Relaxed structures: Pnma Mg2SiO4(100) on Pmn21 Cu2ZnSiS4(110)

2 cells of Mg2SiO4(100) on 1 of Cu2ZnSiS4(110), with [010] along [001]; the film is strained by +2.7% and +2.2% in the plane and −1.5% along its normal. The learned potential PET-MAD placed the film on the substrate, for up to three pairs of terminations. DFT then relaxed up to 6 Å on each side of the interface, with the rest of the substrate held and the rest of the film rigid, and the same atoms of each slab alone.

The interface (16 Cu, 32 Mg, 64 O, 32 S, 24 Si and 8 Zn atoms), relaxed in r2SCAN+rVV10:
176
Lattice="6.0986 0 0 0 9.6847 0 0 0 51.84" pbc="T T F"
S 3.768 2.814 6.628
S 0.771 5.22 7.137
Zn 5.893 3.181 7.308
Cu 2.88 4.635 7.557
S 3.729 9.221 7.716
S 0.944 1.41 8.127
Si 3.114 1.481 8.175
Cu 5.805 9.257 8.387
S 4.022 5.851 9.025
Si 0.067 5.767 9.073
S 0.847 7.716 9.475
Cu 3.129 7.932 9.459
S 3.796 2.167 10.132
Cu 6.082 2.218 10.059
S 0.742 4.353 10.546
Zn 3.09 4.367 10.564
Zn 0.041 8.439 11.549
S 3.818 8.405 11.562
Cu 3.031 0.831 11.846
S 0.771 0.943 11.886
Cu 6.08 5.018 12.594
S 3.82 5.072 12.7
S 0.954 7.02 13.1
Si 3.094 7.062 13.053
Si 0.045 1.554 13.812
S 4.003 1.596 13.765
S 0.771 3.543 14.165
Cu 3.031 3.598 14.271
S 3.82 7.673 14.979
Cu 6.08 7.785 15.019
S 0.752 0.226 15.327
Zn 3.087 0.194 15.364
Zn 0.037 4.214 16.302
S 3.802 4.182 16.339
Cu 3.031 6.308 16.646
S 0.771 6.42 16.687
Cu 6.08 0.81 17.395
S 3.82 0.864 17.5
S 0.954 2.812 17.901
Si 3.094 2.854 17.853
Si 0.045 7.031 18.613
S 4.003 7.073 18.565
S 0.771 9.02 18.966
Cu 3.031 9.075 19.072
S 3.808 3.457 19.804
Cu 6.068 3.568 19.822
S 0.762 5.688 20.124
Zn 3.097 5.67 20.156
Zn 0.019 0.026 21.073
S 3.785 0.068 21.068
S 0.76 2.233 21.508
Cu 3.043 2.193 21.62
Cu 0.022 6.18 22.249
S 3.866 6.398 22.257
S 0.992 8.211 22.595
Si 3.135 8.422 22.612
Cu 2.901 4.739 23.372
Si 0.058 2.812 23.46
S 4.003 2.833 23.603
Cu 5.91 9.478 23.921
S 0.753 4.775 23.95
S 3.827 9.099 24.447
S 0.839 1.481 24.944
Zn 3.247 1.665 25.576
Mg 0.635 4.028 26.434
Mg 0.596 8.906 26.513
O 2.396 3.181 26.82
O 5.019 3.212 26.884
O 2.254 8.034 26.888
O 5.043 8.047 26.934
O 3.616 0.654 27.427
Si 3.637 8.67 27.466
Si 3.7 3.879 27.578
O 3.655 5.463 27.739
O 0.623 5.334 27.916
O 0.619 0.525 27.966
Mg 2.156 1.799 28.536
Mg 5.175 1.798 28.454
Mg 2.159 6.651 28.453
Mg 5.146 6.657 28.462
O 3.66 3.071 29.037
O 3.63 8.025 29.005
O 0.621 2.984 29.363
Si 0.612 4.613 29.426
O 0.601 7.822 29.401
Si 0.598 9.444 29.455
O 1.907 0.475 30.142
O 5.376 0.48 30.112
O 1.913 5.313 30.128
O 5.401 5.309 30.116
Mg 3.656 4.297 30.694
Mg 3.649 9.124 30.702
Mg 0.613 6.722 31.248
Mg 0.605 1.896 31.26
O 2.356 2.887 31.84
O 4.971 2.903 31.845
O 2.356 7.729 31.84
O 4.971 7.745 31.845
Si 3.663 2.181 32.541
Si 3.663 7.024 32.541
O 3.645 0.554 32.576
O 3.645 5.396 32.576
O 0.597 0.734 32.918
O 0.597 5.577 32.918
Mg 2.135 4.242 33.478
Mg 5.184 4.242 33.474
Mg 2.135 9.084 33.478
Mg 5.184 9.084 33.474
O 3.67 2.908 34.034
O 3.67 7.75 34.034
Si 0.604 1.461 34.41
O 0.622 3.088 34.376
Si 0.604 6.303 34.41
O 0.622 7.931 34.376
O 5.397 0.738 35.109
O 1.912 0.756 35.109
O 1.912 5.598 35.109
O 5.397 5.58 35.109
Mg 3.661 1.756 35.699
Mg 3.661 6.599 35.699
Mg 0.612 4.179 36.236
Mg 0.612 9.021 36.236
O 2.346 3.162 36.826
O 4.961 3.178 36.826
O 2.346 8.005 36.826
O 4.961 8.021 36.826
Si 3.653 3.884 37.525
Si 3.653 8.726 37.525
O 3.669 0.669 37.559
O 3.669 5.511 37.559
O 0.619 0.488 37.9
O 0.619 5.331 37.9
Mg 2.133 1.822 38.46
Mg 5.182 1.824 38.458
Mg 2.133 6.664 38.46
Mg 5.182 6.666 38.458
O 3.645 3.156 39.016
O 3.645 7.999 39.016
O 0.595 2.977 39.359
Si 0.61 4.604 39.393
O 0.595 7.819 39.359
Si 0.61 9.446 39.393
O 1.918 0.484 40.089
O 5.401 0.466 40.093
O 1.918 5.326 40.089
O 5.401 5.309 40.093
Mg 3.655 4.313 40.68
Mg 3.655 9.155 40.68
Mg 0.604 1.86 41.253
Mg 0.604 6.703 41.253
O 2.347 2.893 41.773
O 4.961 2.892 41.774
O 2.347 7.736 41.773
O 4.961 7.734 41.774
Si 3.653 2.191 42.455
Si 3.653 7.033 42.455
O 3.652 0.571 42.581
O 3.652 5.414 42.581
O 0.605 0.657 42.907
O 0.605 5.5 42.907
Mg 2.072 4.189 43.463
Mg 5.235 4.189 43.46
Mg 2.072 9.032 43.463
Mg 5.235 9.031 43.46
O 3.652 2.954 43.958
O 3.652 7.796 43.958
O 0.604 3.001 44.221
O 0.604 7.843 44.221
Si 0.603 1.407 44.405
Si 0.603 6.249 44.405
O 1.952 0.768 45.074
O 5.352 0.769 45.071
O 1.952 5.61 45.074
O 5.352 5.612 45.071
Mg 3.651 1.537 45.244
Mg 3.651 6.379 45.244

The strained slab of Pnma Mg2SiO4(100) alone (32 Mg, 64 O and 16 Si atoms), relaxed in r2SCAN+rVV10:
112
Lattice="6.0986 0 0 0 9.6847 0 0 0 32" pbc="T T F"
Mg 0.603 3.928 6.76
Mg 0.602 8.77 6.76
O 2.306 3.169 6.879
O 4.998 3.17 6.879
O 2.306 8.011 6.879
O 4.997 8.012 6.879
Si 3.652 3.811 7.552
Si 3.651 8.653 7.552
O 3.652 0.565 7.732
O 3.651 5.407 7.732
O 0.602 0.529 8.005
O 0.602 5.371 8.005
Mg 2.19 1.753 8.5
Mg 5.113 1.754 8.501
Mg 2.19 6.596 8.501
Mg 5.113 6.596 8.501
O 3.652 3.065 9.052
O 3.652 7.907 9.052
O 0.603 2.991 9.376
O 0.603 7.833 9.376
Si 0.601 4.611 9.512
Si 0.602 9.453 9.512
O 1.911 0.466 10.189
O 5.391 0.467 10.188
O 1.911 5.308 10.189
O 5.391 5.31 10.189
Mg 3.652 4.268 10.717
Mg 3.652 9.11 10.717
Mg 0.608 1.885 11.294
Mg 0.608 6.727 11.294
O 2.354 2.879 11.873
O 4.968 2.895 11.878
O 2.354 7.721 11.873
O 4.968 7.737 11.878
O 3.642 0.546 12.608
Si 3.661 2.173 12.574
O 3.642 5.388 12.608
Si 3.661 7.016 12.574
O 0.595 0.726 12.951
O 0.595 5.569 12.951
Mg 2.133 4.234 13.51
Mg 5.182 4.234 13.506
Mg 2.133 9.076 13.51
Mg 5.182 9.076 13.506
O 3.668 2.9 14.066
O 3.668 7.742 14.066
Si 0.602 1.453 14.443
O 0.62 3.08 14.409
Si 0.602 6.295 14.443
O 0.62 7.923 14.409
O 1.91 0.748 15.142
O 5.395 0.73 15.141
O 1.91 5.59 15.142
O 5.395 5.572 15.141
Mg 3.659 1.748 15.731
Mg 3.659 6.591 15.731
Mg 0.61 4.171 16.268
Mg 0.61 9.013 16.268
O 2.344 3.154 16.859
O 4.959 3.17 16.858
O 2.344 7.997 16.859
O 4.959 8.013 16.858
O 3.667 0.661 17.591
Si 3.651 3.876 17.557
O 3.667 5.503 17.591
Si 3.651 8.718 17.557
O 0.617 0.48 17.933
O 0.617 5.323 17.933
Mg 2.131 1.814 18.493
Mg 5.18 1.816 18.491
Mg 2.131 6.656 18.493
Mg 5.18 6.658 18.491
O 3.643 3.149 19.049
O 3.643 7.991 19.049
O 0.593 2.969 19.392
Si 0.608 4.596 19.425
O 0.593 7.811 19.392
Si 0.608 9.438 19.425
O 1.916 0.476 20.122
O 5.399 0.458 20.125
O 1.916 5.318 20.122
O 5.399 5.301 20.125
Mg 3.653 4.305 20.712
Mg 3.653 9.147 20.712
Mg 0.602 1.852 21.286
Mg 0.602 6.695 21.286
O 2.345 2.885 21.806
O 4.958 2.884 21.807
O 2.345 7.728 21.806
O 4.958 7.726 21.807
Si 3.651 2.183 22.487
Si 3.651 7.025 22.487
O 3.65 0.563 22.613
O 3.65 5.406 22.613
O 0.603 0.649 22.939
O 0.603 5.492 22.939
Mg 2.07 4.181 23.495
Mg 5.232 4.181 23.493
Mg 2.07 9.024 23.495
Mg 5.232 9.024 23.493
O 3.65 2.946 23.991
O 3.65 7.788 23.991
O 0.602 2.993 24.254
O 0.602 7.835 24.254
Si 0.601 1.399 24.438
Si 0.601 6.241 24.438
O 1.95 0.76 25.107
O 5.35 0.761 25.104
O 1.95 5.602 25.107
O 5.35 5.604 25.104
Mg 3.649 1.529 25.277
Mg 3.649 6.371 25.277
